Relaxed surfaces of GaBCu2Te4 (I-42m)

Miller indices refer to the conventional cell with roughly a = 5.8 Å, c = 11.6 Å. A slab's termination, or an adsorbate's site, needn't be the most stable one. Unless it was free, the lattice is the bulk crystal's, which may come from another functional.

A (102) slab (6 B, 12 Cu, 6 Ga and 24 Te atoms), relaxed in r2SCAN+rVV10:
48
Lattice="5.7736 0 0 0 16.3309 0 0 0 24.7156" pbc="T T F"
Te 4.364 2.116 6.767
Te 4.537 9.982 7.046
Te 4.392 6.365 7.098
Te 3.997 14.235 7.342
Cu 5.361 4.16 7.753
B 5.457 8.181 7.824
Cu 5.368 12.195 7.816
Ga 5.382 0.068 7.853
Cu 3.193 2.037 9.046
Cu 3.061 10.266 9.137
Te 1.401 8.293 9.197
Te 1.625 12.35 9.229
Ga 2.929 6.074 9.308
B 2.875 14.262 9.33
Te 1.403 3.925 9.427
Te 1.721 16.267 9.416
Te 4.538 2.2 11.22
Te 4.215 14.379 11.227
Cu 0.034 0.023 11.303
B 0.115 4.067 11.363
Te 4.616 6.002 11.395
Cu 0.117 8.187 11.393
Te 4.242 10.102 11.41
Ga 0.049 12.232 11.363
Te 1.356 4.189 13.306
Cu 3.004 6.103 13.323
Te 1.729 8.289 13.32
Ga 2.935 2.058 13.353
B 3.002 10.224 13.353
Cu 2.921 14.267 13.413
Te 1.651 12.09 13.496
Te 1.328 16.242 13.488
Te 4.289 10.365 15.288
Te 4.608 14.355 15.3
B 5.762 0.028 15.385
Ga 0.042 8.217 15.408
Te 4.512 1.94 15.487
Te 4.287 5.997 15.519
Cu 0.175 4.024 15.579
Cu 0.306 12.254 15.669
Cu 2.481 2.096 16.9
B 2.57 6.11 16.892
Ga 2.495 14.223 16.863
Cu 2.474 10.131 16.963
Te 1.11 0.056 17.373
Te 1.505 7.926 17.617
Te 1.65 4.309 17.669
Te 1.477 12.175 17.949

A (001) slab (3 B, 6 Cu, 3 Ga and 12 Te atoms), relaxed in r2SCAN+rVV10:
24
Lattice="5.7736 0 0 0 5.7736 0 0 0 31.5824" pbc="T T F"
Cu 0 2.887 8.091
Te 3.948 1.448 8.557
Te 1.826 4.326 8.557
Ga 0 0 9.96
B 2.887 2.887 10.045
Te 1.569 1.615 11.449
Te 4.204 4.158 11.449
Cu 2.887 0 12.87
Cu 0 2.887 12.941
Te 4.478 1.28 14.367
Te 1.296 4.494 14.367
B 0 0 15.791
Ga 2.887 2.887 15.791
Te 1.296 1.28 17.215
Te 4.478 4.494 17.215
Cu 0 2.887 18.642
Cu 2.887 0 18.712
Te 4.204 1.615 20.133
Te 1.569 4.158 20.133
B 2.887 2.887 21.537
Ga 0 0 21.622
Te 1.826 1.448 23.026
Te 3.948 4.326 23.026
Cu 0 2.887 23.491

A (110) slab (3 B, 6 Cu, 3 Ga and 12 Te atoms), relaxed in r2SCAN+rVV10 with the first 8 atoms held:
24
Lattice="7.0716 0 0 -2.3578 6.667 0 0 0 24.6892" pbc="T T F"
Ga 0 0 11.213
Te 0.143 2.672 11.213
B 2.357 3.333 11.213
Te 2.243 5.641 11.213
Te 3.521 2.511 13.031
Cu 3.536 0 13.254
Cu -1.179 3.333 13.254
Te -1.194 5.844 13.477
Te -0.228 2.333 6.79
Te 2.438 6.104 6.79
B 6.621 0.319 7.591
Ga 1.528 3.92 8.194
Te -1.33 5.941 8.869
Cu -1.051 3.376 9.057
Cu 1.18 6.532 9.057
Te 3.496 2.528 9.388
Te -0.078 2.311 15.283
Te 2.509 5.97 15.283
B -2.35 6.662 15.306
Ga 2.428 3.283 15.354
Cu 3.238 0.322 16.856
Cu 5.49 3.506 16.856
Te -1.389 5.982 17.217
Te 3.311 2.659 17.692

A (103) slab (8 B, 16 Cu, 8 Ga and 32 Te atoms), relaxed in r2SCAN+rVV10 with the first 22 atoms held:
64
Lattice="10.8017 0 0 3.086 11.1271 0 0 0 27.0712" pbc="T T F"
Te 6.767 2.453 11.606
Te 8.31 8.017 11.606
Cu 8.488 0.642 11.934
Cu 10.031 6.205 11.934
Te 10.728 1.682 12.437
Te 12.271 7.245 12.437
Ga 3.087 5.135 12.735
Ga 4.63 10.699 12.735
Te 4.018 0.547 13.033
Te 5.561 6.111 13.033
Cu 6.945 4.065 13.536
Cu 8.488 9.629 13.536
Te 9.354 4.732 13.864
Te 10.897 10.295 13.864
B 10.803 2.995 14.336
B 12.346 8.559 14.336
Te 2.138 3.737 14.809
Te 3.681 9.301 14.809
Cu 3.859 1.925 15.137
Cu 5.402 7.489 15.137
Te 6.099 2.966 15.64
Te 7.642 8.529 15.64
Te 8.119 2.455 7.383
Te 9.451 7.783 7.467
Cu 5.932 1.653 7.898
Te 0.585 1.24 8.047
Te 2.131 6.748 8.097
B 9.295 0.882 8.446
B 10.832 6.425 8.501
Te 6.166 6.139 9.123
Cu 3.814 5.331 9.24
Cu 5.158 10.841 9.237
Te 4.478 0.368 9.291
Ga 9.231 9.389 9.494
Ga 7.655 4.018 9.58
Te 11.739 10.392 9.805
Te 10.23 4.783 9.867
Cu 0.803 2.633 10.218
Cu 2.287 8.213 10.199
Te 3.165 3.425 10.663
Te 4.659 8.953 10.713
B 6.189 7.262 11.117
B 4.632 1.725 11.171
Ga 7.754 0.892 15.901
Ga 9.242 6.401 15.97
Te 10.226 1.762 16.244
Te 11.751 7.284 16.209
Te 3.151 0.414 17.039
Cu 2.234 5.105 16.963
Te 4.65 6.006 17.025
Cu 3.789 10.685 16.965
B 6.244 4.383 17.493
B 7.769 9.845 17.54
Cu 10.137 3.597 17.891
Cu 11.937 9.023 17.932
Te 9.944 10.539 17.949
Te 8.271 5.214 18.113
Ga 3.207 2.599 18.512
Ga 4.914 8.141 18.578
Cu 6.409 1.379 19.23
Te 1.353 4.175 19.192
Te 3.059 9.732 19.251
Te 5.463 3.554 19.512
Te 7.219 8.848 19.467
